Relaxed structures from a DFT study of interstitial H in amorphous In-Ga-Zn oxide (In:Ga:Zn = 2:1:1)

They can include metastable forms and reference structures, such as a clean host or a free molecule. Learned potentials proposed many of the starting structures, and made any amorphous part.

A periodic cell (Ga18HIn36O99Zn18, charge -1), relaxed in r2SCAN:
172
Lattice="13.1053 0 0 0 13.1053 0 0 0 13.1053" pbc="T T T"
O 5.238 11.014 0.107
O 2.154 2.146 0.166
O 2.364 5.58 0.337
O 10.506 6.728 0.329
In 2.933 11.158 0.328
O 8.982 4.332 0.427
Zn 12.022 11.891 0.446
O 12.365 1.038 0.537
In 11.117 4.642 0.478
O 6.463 0.444 0.612
Ga 1.093 0.681 0.609
In 8.558 13.085 0.563
In 4.472 5.597 0.842
In 8.085 6.3 0.795
Ga 8.986 9.757 0.875
O 7.668 8.396 0.96
In 5.742 2.355 1.068
O 1.915 9.427 1.16
In 1.03 6.922 1.333
O 10.334 12.409 1.505
O 12.597 5.53 1.726
O 4.906 8.387 1.675
O 6.32 5.717 1.886
In 5.543 12.04 1.99
In 10.973 1.32 2.105
O 8.897 1.54 2.054
O 12.635 11.239 2.111
In 2.621 2.618 2.228
O 4.354 1.365 2.279
Ga 0.504 9.769 2.288
O 1.578 0.352 2.383
O 10.918 3.455 2.37
O 12.707 8.194 2.365
O 3.633 11.208 2.399
O 3.904 4.3 2.545
In 10.742 7.602 2.512
O 9.825 9.52 2.5
O 6.885 3.044 2.608
In 8.847 3.822 2.57
O 7.065 10.711 2.603
O 9.238 6.08 2.731
O 0.599 2.861 2.761
O 2.41 7.157 2.858
In 6.591 8.701 2.869
In 3.307 9.035 2.872
In 10.878 11.277 3.252
In 12.599 4.396 3.457
O 6.28 0.071 3.647
Zn 7.638 1.384 3.568
Zn 2.319 12.041 3.637
Zn 3.106 5.651 3.714
In 5.864 4.487 3.75
O 11.608 0.506 3.909
O 1.526 9.96 3.904
In 0.5 1.172 4.09
Ga 4.631 1.19 4.138
Zn 7.588 11.657 4.22
O 2.7 2.076 4.378
O 4.807 9.14 4.389
O 6.995 7.604 4.532
O 7.918 4.511 4.633
O 9.426 11.766 4.644
O 10.364 7.849 4.702
O 4.715 5.841 4.793
O 3.889 12.71 4.819
In 8.695 6.482 4.858
O 8.811 1.757 4.999
O 5.434 2.633 5.004
O 1.724 5.043 4.999
O 11.952 10.456 5.017
O 11.591 5.096 5.065
Zn 10.107 0.401 5.261
Ga 0.377 9.414 5.283
O 1.114 12.629 5.255
Ga 5.131 7.545 5.385
Zn 4.723 10.881 5.371
O 0.219 2.718 5.607
Ga 2.012 3.289 5.585
O 0.36 7.559 5.598
Zn 10.355 9.596 5.736
O 6.573 11.135 5.776
O 3.159 7.742 6.118
Ga 1.843 6.491 6.18
In 8.13 3.181 6.325
In 11.547 6.873 6.292
In 11.969 3.828 6.696
In 2.802 12.881 6.662
O 9.547 6.271 6.823
O 3.51 10.931 6.845
In 12.836 12.117 6.841
Zn 4.874 2.54 6.883
O 10.98 0.121 7.004
O 5.807 7.36 7.05
O 0.73 10.195 6.953
O 2.914 2.941 7.088
O 10.047 3.26 7.233
O 9.314 10.329 7.19
Ga 7.514 10.739 7.219
O 11.198 8.622 7.4
O 6.805 2.051 7.546
In 2.562 9.213 7.484
O 1.104 0.381 7.816
O 4.41 0.634 7.778
Zn 6.28 0.241 7.911
O 7.487 4.641 7.88
O 2.104 5.46 7.86
O 12.316 5.562 7.922
Zn 5.785 5.685 7.885
Zn 10.645 1.74 8.174
O 1.002 7.944 8.347
O 7.756 12.269 8.284
O 4.928 4.015 8.388
Ga 8.96 5.597 8.422
Zn 5.49 8.507 8.539
In 9.999 12.021 8.537
O 12.397 2.776 8.629
O 7.035 9.615 8.569
Ga 3.072 3.99 8.682
In 9.547 8.768 8.782
In 12.621 9.327 8.818
O 12.086 11.411 8.785
Ga 0.769 6.243 8.88
Ga 0.759 1.685 9.055
Zn 6.621 3.237 9.118
O 3.806 9.19 9.125
O 8.349 7.178 9.258
Zn 3.528 0.593 9.542
O 9.97 0.79 9.68
O 2.335 2.469 9.666
O 5.562 6.74 9.684
O 9.75 4.815 9.893
O 2.481 12.077 9.936
In 11.715 4.341 9.956
O 9.331 10.58 9.972
O 11.212 8.254 10.075
Ga 3.633 10.658 10.189
In 7.233 10.884 10.296
O 5.225 11.537 10.288
O 0.259 5.445 10.441
O 0.102 0.919 10.58
O 7.657 2.833 10.639
O 3.309 4.723 10.557
O 0.627 9.851 10.576
O 2.417 7.188 10.662
Ga 7.122 7.235 10.655
In 0.44 11.942 10.688
Ga 8.478 1.207 10.757
Ga 4.099 6.449 10.772
O 4.603 1.398 10.928
O 7.375 12.898 11.066
O 6.799 8.963 11.239
Zn 8.566 4.322 11.507
Ga 1.702 8.67 11.491
In 11.477 1.27 11.692
In 3.352 2.871 11.683
Zn 1.616 5.663 11.73
Zn 10.089 10.957 11.687
O 11.598 12.14 11.703
O 3.204 9.763 11.82
O 11.531 3.466 11.869
O 7.67 6.021 11.862
In 5.411 12.858 11.936
In 11.5 7.969 12.074
O 9.489 1.269 12.316
O 4.856 6.95 12.365
O 0.438 7.687 12.505
O 1.129 12.154 12.814
In 5.544 8.934 12.895
O 10.582 9.573 12.941
O 8.424 11.136 12.883
H 3.671 12.882 12.919
O 4.828 3.683 12.96

A periodic cell (Ga18HIn36O99Zn18, charge -1), relaxed in HSE06:
172
Lattice="13.1053 0 0 0 13.1053 0 0 0 13.1053" pbc="T T T"
O 5.248 10.998 0.111
O 2.15 2.159 0.194
O 2.38 5.594 0.31
O 10.535 6.726 0.324
In 2.931 11.153 0.342
O 8.982 4.352 0.403
In 11.113 4.65 0.451
Zn 12.03 11.924 0.477
In 8.572 0 0.597
O 6.469 0.435 0.616
Ga 1.097 0.695 0.643
O 12.365 1.051 0.558
In 4.472 5.563 0.822
In 8.06 6.298 0.78
Ga 8.971 9.749 0.857
O 7.656 8.391 0.962
In 5.719 2.325 1.075
O 1.911 9.442 1.177
In 1.038 6.908 1.307
O 10.342 12.438 1.54
O 12.651 5.47 1.651
O 4.915 8.42 1.682
O 6.311 5.704 1.861
In 5.55 12.009 1.986
In 10.98 1.332 2.133
O 8.907 1.562 2.067
O 12.603 11.19 2.117
O 4.326 1.381 2.281
In 2.609 2.634 2.255
O 10.902 3.472 2.335
O 12.694 8.154 2.336
Ga 0.49 9.735 2.299
O 1.55 0.355 2.417
O 3.637 11.206 2.404
In 8.833 3.828 2.518
O 3.893 4.307 2.536
In 10.72 7.612 2.498
O 9.811 9.509 2.478
O 6.878 3.053 2.576
O 7.052 10.7 2.625
O 9.228 6.082 2.702
O 0.604 2.869 2.817
O 2.405 7.163 2.831
In 6.582 8.705 2.879
In 3.302 9.034 2.864
In 10.853 11.241 3.246
In 12.566 4.405 3.399
O 6.271 0.076 3.614
Zn 7.619 1.415 3.58
Zn 2.312 12.041 3.641
In 5.859 4.476 3.732
Zn 3.108 5.668 3.708
O 11.62 0.572 3.932
O 1.513 9.943 3.905
In 0.508 1.185 4.136
Ga 4.619 1.185 4.128
Zn 7.575 11.671 4.229
O 2.701 2.079 4.393
O 4.791 9.125 4.39
O 7.006 7.612 4.527
O 7.921 4.499 4.609
O 9.424 11.778 4.62
O 10.356 7.812 4.684
O 4.737 5.851 4.758
In 8.686 6.468 4.83
O 3.884 12.714 4.821
O 8.772 1.718 5.037
O 5.425 2.632 4.978
O 1.767 5.044 5.019
O 11.644 5.075 5.049
O 11.924 10.383 4.964
Zn 10.117 0.397 5.258
Ga 0.362 9.406 5.282
O 1.105 12.634 5.291
Ga 5.134 7.54 5.381
Zn 4.716 10.868 5.376
Ga 2.027 3.295 5.602
O 0.361 7.554 5.625
O 0.259 2.691 5.682
Zn 10.366 9.555 5.758
O 6.564 11.144 5.785
O 3.153 7.737 6.141
Ga 1.847 6.484 6.191
In 8.163 3.195 6.316
In 11.544 6.853 6.268
In 11.986 3.819 6.686
In 2.813 12.879 6.661
O 9.556 6.227 6.779
O 3.47 10.923 6.821
Zn 4.885 2.562 6.872
In 12.867 12.141 6.902
O 10.996 0.1 7.006
O 5.79 7.363 7.049
O 0.702 10.192 6.951
O 2.947 2.967 7.097
O 10.077 3.231 7.204
O 9.305 10.295 7.198
Ga 7.515 10.728 7.214
O 11.195 8.583 7.413
O 6.806 2.08 7.514
In 2.536 9.213 7.479
Zn 6.308 0.262 7.849
O 1.138 0.386 7.845
O 4.417 0.621 7.774
O 7.51 4.652 7.872
O 2.094 5.459 7.875
O 12.312 5.551 7.894
Zn 5.807 5.698 7.903
Zn 10.669 1.723 8.173
O 7.77 12.273 8.244
O 4.94 4.035 8.408
Ga 8.976 5.62 8.402
O 0.995 7.95 8.378
Zn 5.453 8.513 8.532
In 9.99 12.018 8.524
O 12.403 2.776 8.646
O 6.982 9.644 8.565
Ga 3.085 4 8.695
In 9.578 8.784 8.809
In 12.618 9.332 8.82
O 12.063 11.395 8.78
Ga 0.736 6.239 8.857
Ga 0.767 1.689 9.078
Zn 6.648 3.245 9.098
O 3.775 9.222 9.11
O 8.362 7.205 9.232
Zn 3.549 0.585 9.544
O 9.954 0.774 9.662
O 2.333 2.488 9.682
O 5.569 6.764 9.697
O 9.774 4.843 9.867
In 11.718 4.326 9.956
O 9.311 10.593 9.968
O 2.473 12.089 9.963
O 11.221 8.284 10.093
Ga 3.614 10.665 10.202
In 7.211 10.891 10.27
O 5.209 11.53 10.311
O 0.238 5.46 10.43
O 0.085 0.908 10.583
O 7.686 2.826 10.617
O 3.321 4.725 10.58
Ga 7.139 7.263 10.639
O 0.627 9.869 10.569
O 2.447 7.203 10.681
In 0.454 11.946 10.737
Ga 8.48 1.188 10.752
Ga 4.117 6.452 10.795
O 4.569 1.367 10.978
O 7.357 12.893 11.036
O 6.816 8.978 11.248
Zn 8.568 4.337 11.476
Ga 1.698 8.679 11.478
In 11.483 1.264 11.717
In 3.348 2.861 11.699
Zn 1.631 5.667 11.695
Zn 10.077 10.975 11.689
O 11.606 12.14 11.727
O 7.699 6.05 11.84
O 3.178 9.782 11.826
O 11.515 3.458 11.858
In 5.419 12.837 11.95
In 11.509 7.976 12.083
O 9.492 1.235 12.306
O 4.883 6.946 12.383
O 0.439 7.71 12.501
O 1.135 12.174 12.844
In 5.577 8.927 12.911
O 10.535 9.55 12.908
O 8.436 11.172 12.922
O 4.831 3.655 12.963
H 3.679 12.865 12.973

A periodic cell (Ga18HIn36O99Zn18, charge -1), relaxed in r2SCAN:
172
Lattice="13.1053 0 0 0 13.1053 0 0 0 13.1053" pbc="T T T"
O 4.923 11.326 0.046
O 2.057 2.178 0.228
O 2.337 5.492 0.283
O 10.539 6.744 0.353
In 2.816 11.052 0.395
O 12.347 0.985 0.544
O 8.973 4.35 0.465
In 11.103 4.633 0.472
Zn 11.881 11.714 0.456
O 6.469 0.485 0.575
Ga 1.053 0.668 0.641
In 8.549 13.045 0.561
In 4.421 5.552 0.81
In 8.044 6.285 0.854
Ga 9.058 9.772 0.925
In 5.727 2.378 1.081
O 7.83 8.366 1.087
O 1.848 9.342 1.178
In 1.028 6.87 1.294
O 10.316 12.366 1.525
O 4.903 8.653 1.564
O 12.647 5.444 1.676
O 6.229 5.762 1.885
O 8.875 1.498 2.028
In 5.436 12.156 2.002
In 10.949 1.298 2.083
O 12.656 11.209 2.102
O 4.349 1.269 2.242
In 2.594 2.571 2.246
Ga 0.444 9.693 2.331
O 1.567 0.324 2.394
O 10.92 3.428 2.357
O 12.698 8.097 2.394
O 3.555 11.2 2.41
O 3.895 4.231 2.514
In 10.695 7.613 2.525
O 6.999 10.813 2.502
O 6.897 3.07 2.595
O 9.894 9.58 2.56
In 8.878 3.799 2.652
O 2.535 7.075 2.704
O 0.575 2.826 2.8
O 9.243 6.054 2.77
In 6.577 8.784 2.803
In 3.283 9.005 2.878
In 10.914 11.347 3.324
In 12.58 4.382 3.443
Zn 7.648 1.386 3.574
O 6.276 0.108 3.682
In 5.844 4.486 3.742
Zn 3.096 5.59 3.694
Zn 2.284 12.012 3.676
O 11.611 0.466 3.886
O 1.493 9.887 3.919
In 0.489 1.145 4.109
Ga 4.606 1.176 4.145
Zn 7.583 11.663 4.155
O 4.778 9.114 4.347
O 2.686 2.034 4.369
O 6.964 7.641 4.461
O 9.391 11.889 4.631
O 7.859 4.578 4.655
O 10.347 7.848 4.721
O 8.969 1.997 4.807
O 4.687 5.839 4.768
O 3.886 12.681 4.817
O 5.36 2.662 4.939
In 8.646 6.53 4.873
O 1.711 5.019 4.974
O 11.579 5.071 5.061
O 11.95 10.461 5.061
Zn 10.089 0.508 5.241
Ga 5.149 7.531 5.348
Ga 0.365 9.386 5.327
O 1.11 12.594 5.261
Zn 4.739 10.866 5.363
O 0.227 2.679 5.634
Ga 2.012 3.264 5.572
O 0.349 7.529 5.616
O 6.618 10.92 5.649
Zn 10.353 9.572 5.754
O 3.15 7.729 6.107
Ga 1.851 6.461 6.168
In 8.186 3.246 6.298
In 11.522 6.843 6.295
In 11.986 3.811 6.695
In 2.808 12.84 6.69
Zn 4.897 2.491 6.849
O 3.518 10.884 6.826
In 12.815 12.105 6.84
O 9.504 6.295 6.852
O 10.959 0.135 6.975
O 5.82 7.293 7.017
O 0.733 10.183 6.978
O 2.929 2.933 7.061
O 9.305 10.34 7.173
Ga 7.494 10.779 7.174
O 6.845 2.049 7.314
O 10.07 3.26 7.26
O 11.195 8.605 7.405
In 2.565 9.184 7.495
O 1.078 0.367 7.804
O 4.355 0.626 7.801
O 2.105 5.444 7.841
Zn 5.811 5.629 7.896
O 12.315 5.553 7.897
O 7.509 4.603 7.953
Zn 10.665 1.728 8.182
Zn 6.303 0.445 8.329
O 7.736 12.269 8.274
O 4.944 3.971 8.38
O 0.994 7.945 8.377
Ga 8.935 5.621 8.471
Zn 5.514 8.462 8.489
O 7.035 9.608 8.514
In 9.975 12.022 8.506
O 12.407 2.768 8.637
Ga 3.094 3.961 8.654
In 9.533 8.758 8.757
In 12.608 9.328 8.827
O 12.064 11.406 8.774
Ga 0.763 6.225 8.853
Ga 0.767 1.673 9.043
Zn 6.634 3.056 9.081
O 3.841 9.163 9.122
O 8.313 7.209 9.305
Zn 3.517 0.599 9.559
O 10.011 0.766 9.687
H 5.974 1.393 9.682
O 2.344 2.458 9.653
O 5.562 6.727 9.685
O 2.469 12.001 9.833
O 9.782 4.92 9.946
In 11.701 4.311 9.961
O 9.339 10.558 9.957
O 11.193 8.288 10.095
Ga 3.661 10.656 10.145
In 7.255 10.854 10.23
O 5.264 11.518 10.285
O 0.247 5.421 10.407
O 3.306 4.683 10.54
O 0.133 0.905 10.582
O 7.782 2.864 10.639
O 2.412 7.143 10.608
O 0.629 9.839 10.596
Ga 4.091 6.395 10.744
Ga 7.081 7.25 10.704
In 0.476 11.935 10.67
Ga 8.547 1.225 10.785
O 7.529 12.835 11.108
O 6.707 8.995 11.266
O 4.044 1.036 11.368
Ga 1.698 8.612 11.428
Zn 8.572 4.37 11.533
In 11.514 1.236 11.701
In 3.224 2.885 11.738
Zn 1.586 5.634 11.693
Zn 10.093 10.937 11.657
O 11.655 12.09 11.711
O 3.229 9.703 11.81
In 5.574 12.92 11.84
O 11.537 3.44 11.872
O 7.639 6.045 11.91
In 11.503 7.978 12.086
O 9.545 1.225 12.349
O 4.774 6.951 12.355
O 0.449 7.645 12.47
In 5.234 9.035 12.712
O 1.33 12.234 12.742
O 4.817 3.652 12.91
O 8.451 11.087 12.892
O 10.7 9.646 12.998

A periodic cell (Ga18HIn36O99Zn18, charge -1), relaxed in HSE06:
172
Lattice="13.1053 0 0 0 13.1053 0 0 0 13.1053" pbc="T T T"
O 4.906 11.342 0.056
O 2.075 2.169 0.253
O 2.35 5.511 0.267
O 10.573 6.763 0.347
O 8.981 4.383 0.443
In 11.103 4.652 0.448
In 2.817 11.054 0.416
Zn 11.799 11.572 0.468
O 6.478 0.478 0.579
O 12.357 1.075 0.565
In 8.565 13.072 0.581
Ga 1.037 0.674 0.675
In 4.424 5.519 0.797
In 8.026 6.293 0.835
Ga 9.052 9.789 0.937
In 5.705 2.349 1.086
O 7.857 8.363 1.107
O 1.852 9.359 1.198
In 1.035 6.861 1.28
O 10.326 12.388 1.549
O 12.682 5.406 1.619
O 4.909 8.683 1.554
O 6.228 5.754 1.861
O 8.895 1.524 2.028
In 5.449 12.127 1.999
In 10.963 1.304 2.1
O 12.644 11.171 2.11
O 4.332 1.271 2.244
In 2.586 2.573 2.271
O 10.906 3.443 2.332
O 1.538 0.333 2.429
O 12.69 8.071 2.369
Ga 0.444 9.665 2.353
O 3.561 11.204 2.421
O 3.887 4.231 2.507
In 10.681 7.629 2.517
O 9.917 9.592 2.548
O 6.997 10.792 2.512
O 6.894 3.077 2.559
In 8.865 3.81 2.588
O 9.246 6.059 2.744
O 2.517 7.088 2.702
In 6.573 8.774 2.794
O 0.588 2.844 2.865
In 3.284 9.002 2.871
In 10.925 11.351 3.339
In 12.547 4.393 3.392
O 6.279 0.104 3.649
Zn 7.638 1.413 3.571
In 5.846 4.472 3.724
Zn 3.102 5.604 3.686
Zn 2.282 12.024 3.684
O 11.619 0.486 3.893
O 1.488 9.868 3.929
In 0.488 1.156 4.15
Ga 4.605 1.167 4.136
Zn 7.578 11.658 4.16
O 4.769 9.094 4.34
O 2.692 2.033 4.381
O 6.979 7.646 4.449
O 7.869 4.563 4.624
O 9.394 11.879 4.62
O 4.714 5.847 4.73
O 10.343 7.822 4.708
O 8.94 1.956 4.84
In 8.645 6.514 4.841
O 3.887 12.684 4.824
O 5.364 2.655 4.912
O 1.753 5.02 4.993
O 11.938 10.421 5.045
O 11.632 5.058 5.051
Zn 10.09 0.492 5.247
Ga 5.166 7.524 5.337
Ga 0.359 9.379 5.337
O 1.102 12.6 5.29
Zn 4.73 10.85 5.367
Ga 2.023 3.266 5.582
O 0.349 7.526 5.648
O 6.609 10.913 5.648
O 0.259 2.652 5.7
Zn 10.361 9.541 5.77
O 3.142 7.721 6.132
Ga 1.855 6.451 6.18
In 8.205 3.253 6.288
In 11.518 6.827 6.278
In 11.997 3.803 6.688
In 2.813 12.834 6.689
Zn 4.905 2.512 6.837
O 9.51 6.258 6.808
O 3.482 10.874 6.806
In 12.833 12.113 6.885
O 10.973 0.113 6.975
O 5.8 7.295 7.014
O 0.717 10.177 6.985
O 2.958 2.96 7.063
O 10.092 3.233 7.226
O 9.289 10.297 7.184
Ga 7.486 10.752 7.167
O 6.84 2.08 7.294
O 11.194 8.568 7.425
In 2.543 9.178 7.493
O 1.097 0.359 7.831
O 4.349 0.618 7.792
O 7.523 4.614 7.937
O 2.091 5.441 7.859
O 12.31 5.543 7.875
Zn 5.827 5.637 7.908
Zn 10.679 1.712 8.177
O 7.735 12.258 8.233
Zn 6.315 0.454 8.279
O 4.946 3.99 8.405
Ga 8.943 5.639 8.445
O 0.986 7.952 8.419
Zn 5.47 8.46 8.484
O 6.97 9.628 8.512
In 9.954 12.011 8.482
O 12.405 2.767 8.652
Ga 3.097 3.962 8.665
Ga 0.731 6.221 8.836
In 9.565 8.768 8.786
In 12.608 9.336 8.836
O 12.025 11.381 8.758
Ga 0.762 1.668 9.06
Zn 6.639 3.059 9.073
O 3.805 9.192 9.116
O 8.323 7.232 9.282
Zn 3.53 0.605 9.559
O 9.97 0.741 9.648
H 6.011 1.372 9.668
O 2.333 2.463 9.664
O 5.563 6.742 9.697
O 9.799 4.94 9.911
O 9.304 10.564 9.949
O 2.465 12.023 9.883
In 11.701 4.303 9.962
O 11.199 8.339 10.131
Ga 3.642 10.667 10.158
In 7.222 10.86 10.198
O 5.245 11.514 10.311
O 0.224 5.439 10.402
O 0.103 0.894 10.584
O 7.801 2.86 10.626
O 3.303 4.676 10.564
O 2.439 7.151 10.628
O 0.644 9.862 10.595
Ga 7.092 7.276 10.688
In 0.493 11.945 10.739
Ga 8.537 1.207 10.763
Ga 4.103 6.381 10.761
O 7.511 12.821 11.089
O 6.699 9.007 11.278
O 4.093 1.065 11.355
Ga 1.703 8.619 11.415
Zn 8.576 4.386 11.498
Zn 10.062 10.971 11.639
In 11.522 1.233 11.745
Zn 1.595 5.64 11.668
O 11.662 12.092 11.744
In 3.229 2.872 11.754
O 3.228 9.708 11.823
In 5.578 12.912 11.85
O 11.511 3.446 11.863
O 7.668 6.077 11.889
In 11.523 8.011 12.108
O 9.543 1.193 12.32
O 4.791 6.935 12.366
O 0.458 7.676 12.474
In 5.207 9.023 12.697
O 1.354 12.254 12.774
O 4.82 3.63 12.919
O 8.469 11.121 12.927
O 10.705 9.684 12.995

A periodic cell (Ga18HIn36O99Zn18, charge -1), relaxed in r2SCAN:
172
Lattice="13.1053 0 0 0 13.1053 0 0 0 13.1053" pbc="T T T"
O 11.041 2.919 0.046
O 4.893 11.436 0.101
O 2.203 2.065 0.182
O 2.163 5.398 0.293
O 12.447 0.773 0.435
Zn 11.964 11.828 0.4
O 6.525 0.556 0.494
O 8.862 4.404 0.468
O 10.551 6.835 0.478
In 2.853 11.006 0.465
Ga 1.152 0.599 0.593
In 8.563 13.019 0.601
Ga 8.935 9.768 0.786
In 10.878 4.82 1.005
In 4.212 5.609 0.967
In 7.85 6.212 0.963
In 5.89 2.474 1.11
O 7.747 8.343 1.096
O 1.857 9.309 1.209
In 0.951 6.848 1.332
O 10.348 12.372 1.408
O 4.91 8.752 1.592
In 11.037 1.465 1.891
O 8.923 1.471 2.01
O 12.604 5.497 1.97
O 6.069 5.776 1.996
In 5.434 12.229 2.019
O 12.673 11.23 2.053
In 2.637 2.541 2.223
O 4.478 1.33 2.28
Ga 0.443 9.719 2.329
O 1.673 0.307 2.357
O 12.677 8.146 2.422
O 9.827 9.657 2.439
O 7.048 10.88 2.416
O 2.7 6.959 2.532
In 10.638 7.705 2.548
O 3.596 11.189 2.481
O 3.823 4.231 2.647
O 0.577 2.787 2.676
O 6.98 3.126 2.72
O 10.885 3.456 2.746
O 9.211 6.016 2.831
In 6.574 8.869 2.847
In 3.266 8.957 2.887
In 10.903 11.409 3.224
In 8.936 3.806 3.251
Zn 7.712 1.328 3.52
O 6.316 0.104 3.723
O 11.611 0.527 3.724
In 12.707 4.302 3.664
Zn 2.329 12.009 3.706
In 5.793 4.48 3.819
Zn 3.04 5.621 3.836
O 1.518 9.873 3.905
In 0.5 1.13 4.022
Zn 7.631 11.659 4.125
Ga 4.65 1.218 4.194
O 2.719 2.053 4.369
O 4.732 9.076 4.359
O 6.925 7.637 4.454
O 9.428 11.967 4.575
O 10.303 7.884 4.698
O 8.92 2.097 4.842
O 7.792 4.651 4.911
O 4.662 5.808 4.887
O 3.951 12.711 4.868
In 8.61 6.611 4.998
O 11.981 10.485 4.983
Zn 10.158 0.599 5.129
O 5.434 2.635 5.085
O 1.669 5.038 5.087
O 11.452 5.064 5.103
O 1.153 12.62 5.215
Ga 0.367 9.367 5.286
Zn 4.774 10.85 5.334
Ga 5.129 7.524 5.38
O 0.19 2.778 5.467
O 0.343 7.523 5.504
O 6.663 10.706 5.491
Ga 2.026 3.249 5.6
Zn 10.408 9.607 5.701
O 3.128 7.678 6.138
In 11.537 6.86 6.249
Ga 1.744 6.494 6.351
In 8.133 3.208 6.485
In 11.959 3.836 6.73
In 2.913 12.833 6.724
O 11.042 0.145 6.841
O 3.609 10.876 6.846
In 12.868 12.09 6.773
O 0.799 10.16 6.927
Zn 4.926 2.448 6.979
O 9.507 6.466 6.98
O 5.838 7.359 7.048
O 2.927 2.855 7.094
O 9.251 10.156 7.107
Ga 7.478 10.714 7.074
O 10.044 3.253 7.34
O 11.296 8.646 7.326
In 2.607 9.18 7.479
O 6.846 2.084 7.687
O 7.919 12.375 7.728
O 1.186 0.292 7.775
O 12.373 5.607 7.757
O 4.521 0.584 7.906
O 2.065 5.366 7.948
Zn 5.791 5.692 7.914
O 7.529 4.709 8.037
Zn 10.778 1.67 8.125
O 1.014 7.797 8.236
Zn 6.442 0.282 8.329
In 9.959 11.979 8.312
O 4.936 4.011 8.414
O 12.516 2.696 8.458
Zn 5.485 8.503 8.534
O 6.869 9.794 8.53
Ga 9.021 5.647 8.577
O 12.045 11.355 8.645
Ga 3.075 3.937 8.688
In 9.628 8.704 8.691
In 12.699 9.295 8.744
Ga 0.647 6.125 8.92
Ga 0.826 1.629 8.979
Zn 6.637 3.324 9.223
O 3.774 9.115 9.172
O 8.338 7.253 9.378
O 9.969 0.68 9.529
Zn 3.501 0.615 9.578
O 2.376 2.41 9.668
O 5.503 6.744 9.73
O 9.302 10.569 9.847
O 2.559 12.021 9.882
O 11.268 8.293 10.04
O 9.854 4.936 10.063
Ga 3.642 10.596 10.214
In 11.636 3.822 10.279
In 7.269 10.766 10.363
O 7.191 13.048 10.392
O 0.201 0.811 10.493
O 0.062 5.298 10.454
O 0.774 9.81 10.454
O 5.263 11.356 10.473
Ga 8.524 1.213 10.596
O 3.288 4.66 10.574
O 2.305 7.071 10.635
In 0.547 11.883 10.642
O 7.724 2.866 10.699
Ga 7.062 7.223 10.716
Ga 4.021 6.383 10.79
O 4.469 1.316 11.092
O 6.689 8.935 11.319
Ga 1.674 8.571 11.468
Zn 10.136 10.941 11.524
In 11.52 1.165 11.566
Zn 8.551 4.442 11.569
O 11.714 12.017 11.621
Zn 1.464 5.546 11.685
In 3.34 2.904 11.76
In 5.586 12.917 11.836
O 3.22 9.643 11.87
O 7.505 6.033 11.966
In 11.431 7.912 12.041
O 9.464 0.97 12.152
O 4.614 6.929 12.439
O 0.377 7.694 12.512
In 5.206 8.964 12.73
O 8.316 11.14 12.677
O 1.43 12.168 12.693
O 10.48 9.563 12.82
H 10.083 2.846 12.981
O 4.791 3.716 13.062
